Relaxed structures from a DFT study of B on Si's site next to C on Si's site in Si3N4 (P63/m)

They can include metastable forms, forms that only their symmetry keeps from distorting, and reference structures, such as a clean host or a free molecule. Many lattices were held, and may come from another functional. Learned potentials proposed many of the starting structures, and made any amorphous part.

A supercell with the defect (1 B, 1 C, 48 N and 34 Si atoms, net moment 1 μB), relaxed in r2SCAN:
84
Lattice="3.8027 -6.5865 -5.8122 3.8027 6.5865 -5.8122 7.6055 0 5.8122" pbc="T T T"
N 6.22 -1.95 -9.448
N 6.578 2.202 -9.433
Si 9.979 -1.201 -8.122
Si 5.392 -1.487 -7.99
Si 7.389 2.675 -7.97
N 10.004 -0.247 -6.644
Si 9.829 1.48 -6.571
Si 7.796 -2.693 -6.549
N 6.229 -1.951 -6.538
Si 5.144 1.237 -6.537
N 6.609 2.154 -6.531
N 5.153 -4.524 -5.084
Si 3.558 -3.858 -5.075
N 8.618 -2.193 -5.097
N 11.425 -2.196 -5.14
Si 5.389 -1.486 -5.085
Si 13.036 -1.532 -5.127
Si 10.031 -1.17 -5.134
N 5.178 0.236 -5.097
N 12.837 0.202 -5.095
N 8.993 1.848 -5.107
Si 7.438 2.608 -5.092
N 7.705 4.303 -5.072
N 4.768 4.613 -5.136
C 5.548 5.705 -5.103
N 3.791 -2.152 -5.044
N 5.938 6.32 -3.856
Si 5.977 -5.061 -3.68
N 10.014 -0.237 -3.65
N 3.796 2.215 -3.66
Si 3.991 3.932 -3.674
N 7.586 -4.417 -3.637
N 10.387 -4.391 -3.631
Si 7.807 -2.677 -3.624
N 6.219 -1.953 -3.624
Si 5.173 1.167 -3.639
Si 12.791 1.156 -3.636
Si 9.832 1.486 -3.642
N 6.593 2.159 -3.643
N 11.408 2.183 -3.645
N 2.354 -0.223 -3.511
N 7.613 4.402 -2.308
N 5.177 -4.629 -2.204
Si 11.194 -3.897 -2.172
N 8.631 -2.177 -2.17
N 11.415 -2.184 -2.167
Si 5.382 -1.502 -2.163
Si 10.032 -1.14 -2.162
N 5.185 0.219 -2.179
N 12.797 0.237 -2.167
N 8.996 1.971 -2.188
Si 7.411 2.668 -2.205
N 4.801 4.365 -2.205
Si 9.242 5.063 -2.175
N 12.341 4.355 -2.071
N 3.773 -2.175 -2.048
Si 2.298 -1.214 -2.027
B 11.533 3.915 -0.815
Si 8.991 -5.429 -0.728
N 7.605 -4.395 -0.732
N 10.378 -4.384 -0.72
Si 7.828 -2.675 -0.706
N 6.256 -1.945 -0.732
N 10.019 -0.162 -0.698
Si 5.192 1.159 -0.724
Si 2.171 1.528 -0.678
Si 9.862 1.595 -0.712
N 3.778 2.163 -0.724
N 6.59 2.192 -0.743
N 11.424 2.355 -0.698
N 10.095 4.575 -0.743
N 2.14 -0.254 -0.501
Si 5.432 -1.51 0.732
N 5.232 0.213 0.725
Si 7.403 2.675 0.721
N 8.632 -2.174 0.761
Si 10.011 -1.116 0.784
N 8.98 1.963 0.75
Si 7.821 -2.688 2.233
N 6.262 -1.95 2.182
Si 5.193 1.156 2.177
Si 9.809 1.51 2.211
N 5.211 0.206 3.629
N 8.974 1.963 3.664

A supercell with the defect (1 B, 1 C, 48 N and 34 Si atoms, net moment 1 μB), relaxed in HSE06:
84
Lattice="3.8027 -6.5865 -5.8122 3.8027 6.5865 -5.8122 7.6055 0 5.8122" pbc="T T T"
N 6.218 -1.95 -9.449
N 6.578 2.203 -9.434
Si 9.978 -1.203 -8.125
Si 5.391 -1.487 -7.99
Si 7.389 2.677 -7.972
N 10.003 -0.248 -6.647
Si 9.831 1.479 -6.573
Si 7.795 -2.696 -6.549
N 6.228 -1.954 -6.539
Si 5.144 1.239 -6.535
N 6.612 2.153 -6.531
N 5.151 -4.525 -5.084
Si 3.555 -3.855 -5.076
N 8.617 -2.195 -5.097
N 11.424 -2.196 -5.142
Si 5.39 -1.488 -5.086
Si 13.033 -1.533 -5.128
Si 10.029 -1.17 -5.136
N 5.182 0.236 -5.095
N 12.836 0.202 -5.093
N 8.997 1.847 -5.108
Si 7.441 2.6 -5.092
N 7.708 4.299 -5.071
N 4.757 4.62 -5.148
C 5.539 5.708 -5.109
N 3.791 -2.15 -5.044
N 5.927 6.315 -3.864
Si 5.974 -5.064 -3.682
N 10.012 -0.236 -3.652
N 3.797 2.215 -3.66
Si 3.987 3.932 -3.677
N 7.584 -4.422 -3.638
N 10.387 -4.391 -3.633
Si 7.807 -2.681 -3.624
N 6.219 -1.956 -3.624
Si 5.173 1.166 -3.638
Si 12.791 1.155 -3.635
Si 9.834 1.487 -3.641
N 6.595 2.159 -3.644
N 11.41 2.183 -3.642
N 2.353 -0.222 -3.511
N 7.612 4.403 -2.313
N 5.177 -4.63 -2.205
Si 11.193 -3.895 -2.172
N 8.632 -2.179 -2.169
N 11.413 -2.183 -2.167
Si 5.382 -1.505 -2.163
Si 10.032 -1.138 -2.162
N 5.188 0.218 -2.178
N 12.797 0.238 -2.165
N 8.998 1.974 -2.187
Si 7.412 2.671 -2.205
N 4.799 4.365 -2.208
Si 9.241 5.059 -2.174
N 12.342 4.359 -2.066
N 3.773 -2.175 -2.045
Si 2.3 -1.214 -2.028
B 11.543 3.93 -0.8
Si 8.99 -5.43 -0.727
N 7.606 -4.396 -0.732
N 10.377 -4.384 -0.721
Si 7.831 -2.677 -0.704
N 6.256 -1.95 -0.733
N 10.02 -0.158 -0.699
Si 5.193 1.158 -0.724
Si 2.169 1.528 -0.677
Si 9.867 1.602 -0.711
N 3.777 2.159 -0.723
N 6.59 2.192 -0.744
N 11.43 2.362 -0.692
N 10.096 4.576 -0.742
N 2.136 -0.254 -0.499
Si 5.44 -1.511 0.733
N 5.236 0.211 0.726
Si 7.403 2.677 0.719
N 8.634 -2.174 0.764
Si 10.012 -1.113 0.783
N 8.982 1.966 0.751
Si 7.824 -2.688 2.239
N 6.262 -1.953 2.184
Si 5.194 1.154 2.178
Si 9.809 1.512 2.211
N 5.212 0.205 3.63
N 8.973 1.964 3.665

A supercell with the defect (1 B, 1 C, 48 N and 34 Si atoms, net moment 1 μB), relaxed in PBEsol:
84
Lattice="3.8027 -6.5865 -5.8122 3.8027 6.5865 -5.8122 7.6055 0 5.8122" pbc="T T T"
N 6.228 -1.959 -9.449
N 6.565 2.2 -9.433
Si 9.983 -1.188 -8.133
Si 5.4 -1.498 -7.989
Si 7.375 2.673 -7.97
N 10.003 -0.236 -6.652
Si 7.813 -2.702 -6.553
Si 9.821 1.496 -6.572
N 6.241 -1.964 -6.54
Si 5.134 1.229 -6.533
N 6.6 2.149 -6.528
N 4.764 4.605 -5.166
N 5.144 -4.516 -5.087
Si 3.541 -3.855 -5.075
N 8.632 -2.197 -5.098
N 11.425 -2.193 -5.148
Si 5.4 -1.502 -5.085
Si 13.041 -1.543 -5.127
Si 10.036 -1.156 -5.139
N 5.175 0.221 -5.097
N 12.831 0.192 -5.093
N 8.983 1.866 -5.108
Si 7.423 2.633 -5.09
N 7.668 4.326 -5.062
C 5.564 5.699 -5.117
N 3.794 -2.15 -5.041
N 5.927 6.316 -3.872
Si 5.971 -5.059 -3.685
N 10.015 -0.222 -3.654
N 3.795 2.21 -3.66
Si 4.003 3.924 -3.686
N 7.585 -4.424 -3.637
N 10.373 -4.39 -3.632
Si 7.824 -2.686 -3.623
N 6.231 -1.967 -3.623
Si 12.78 1.145 -3.634
Si 5.166 1.152 -3.639
Si 9.825 1.505 -3.643
N 6.578 2.159 -3.644
N 11.409 2.187 -3.643
N 2.361 -0.213 -3.509
N 7.615 4.405 -2.312
N 5.168 -4.624 -2.209
Si 11.179 -3.893 -2.171
N 8.644 -2.174 -2.167
N 11.415 -2.181 -2.167
Si 5.394 -1.519 -2.161
Si 10.041 -1.123 -2.162
N 5.185 0.203 -2.179
N 12.791 0.228 -2.164
N 8.991 1.986 -2.186
Si 7.396 2.669 -2.207
N 4.815 4.36 -2.214
Si 9.255 5.047 -2.17
N 12.353 4.36 -2.057
N 3.775 -2.176 -2.046
Si 2.308 -1.202 -2.03
B 11.57 3.938 -0.778
Si 8.98 -5.44 -0.727
N 7.604 -4.394 -0.731
N 10.363 -4.385 -0.72
Si 7.842 -2.676 -0.699
N 6.259 -1.962 -0.726
N 10.029 -0.141 -0.699
Si 5.187 1.144 -0.723
Si 2.167 1.534 -0.68
Si 9.868 1.622 -0.71
N 3.779 2.156 -0.727
N 6.577 2.192 -0.744
N 11.435 2.372 -0.685
N 10.113 4.567 -0.736
N 2.146 -0.25 -0.502
Si 5.414 -1.532 0.736
N 5.232 0.199 0.725
Si 7.389 2.679 0.719
N 8.649 -2.17 0.766
Si 10.024 -1.099 0.782
N 8.972 1.974 0.751
Si 7.838 -2.686 2.242
N 6.269 -1.962 2.182
Si 5.188 1.141 2.176
Si 9.802 1.522 2.211
N 5.208 0.192 3.631
N 8.963 1.968 3.665

A supercell with the defect (1 B, 1 C, 48 N and 34 Si atoms, net moment 1 μB), relaxed in RPBE:
84
Lattice="3.8027 -6.5865 -5.8122 3.8027 6.5865 -5.8122 7.6055 0 5.8122" pbc="T T T"
N 6.228 -1.955 -9.448
N 6.569 2.198 -9.433
Si 9.982 -1.189 -8.129
Si 5.4 -1.495 -7.989
Si 7.377 2.673 -7.97
Si 7.811 -2.699 -6.552
N 10.001 -0.237 -6.65
Si 9.822 1.493 -6.572
N 6.242 -1.958 -6.539
Si 5.136 1.229 -6.533
N 6.603 2.146 -6.529
N 4.762 4.603 -5.162
N 5.146 -4.514 -5.086
Si 3.544 -3.856 -5.075
N 8.628 -2.193 -5.098
N 11.425 -2.194 -5.147
Si 5.4 -1.499 -5.085
Si 13.04 -1.54 -5.127
Si 10.034 -1.158 -5.138
N 5.179 0.223 -5.097
N 12.836 0.193 -5.093
N 8.982 1.859 -5.107
Si 7.426 2.626 -5.091
N 7.671 4.323 -5.066
C 5.555 5.703 -5.116
N 3.794 -2.15 -5.041
N 5.927 6.319 -3.865
Si 5.972 -5.058 -3.684
N 10.012 -0.225 -3.654
N 3.795 2.21 -3.66
Si 4 3.925 -3.682
N 7.586 -4.423 -3.636
N 10.377 -4.393 -3.632
Si 7.822 -2.683 -3.623
N 6.231 -1.961 -3.623
Si 12.783 1.147 -3.635
Si 5.168 1.153 -3.639
Si 9.825 1.5 -3.642
N 6.582 2.156 -3.644
N 11.408 2.186 -3.644
N 2.356 -0.214 -3.51
N 7.614 4.405 -2.312
N 5.168 -4.626 -2.208
Si 11.182 -3.895 -2.171
N 8.64 -2.171 -2.167
N 11.415 -2.182 -2.167
Si 5.393 -1.516 -2.161
Si 10.039 -1.126 -2.162
N 5.187 0.206 -2.179
N 12.795 0.229 -2.164
N 8.99 1.979 -2.186
Si 7.399 2.668 -2.206
N 4.812 4.362 -2.212
Si 9.253 5.051 -2.171
N 12.351 4.361 -2.061
N 3.774 -2.175 -2.045
Si 2.306 -1.203 -2.032
B 11.564 3.935 -0.784
Si 8.983 -5.438 -0.727
N 7.604 -4.394 -0.731
N 10.368 -4.388 -0.72
Si 7.84 -2.674 -0.701
N 6.261 -1.956 -0.727
N 10.024 -0.145 -0.699
Si 5.189 1.145 -0.723
Si 2.168 1.535 -0.68
Si 9.866 1.616 -0.711
N 3.78 2.157 -0.727
N 6.581 2.189 -0.744
N 11.433 2.367 -0.686
N 10.11 4.571 -0.738
N 2.144 -0.249 -0.506
Si 5.418 -1.529 0.735
N 5.233 0.2 0.725
Si 7.391 2.677 0.719
N 8.645 -2.167 0.765
Si 10.02 -1.101 0.782
N 8.971 1.967 0.75
Si 7.836 -2.685 2.24
N 6.27 -1.956 2.182
Si 5.19 1.142 2.176
Si 9.802 1.519 2.21
N 5.211 0.195 3.631
N 8.963 1.965 3.664
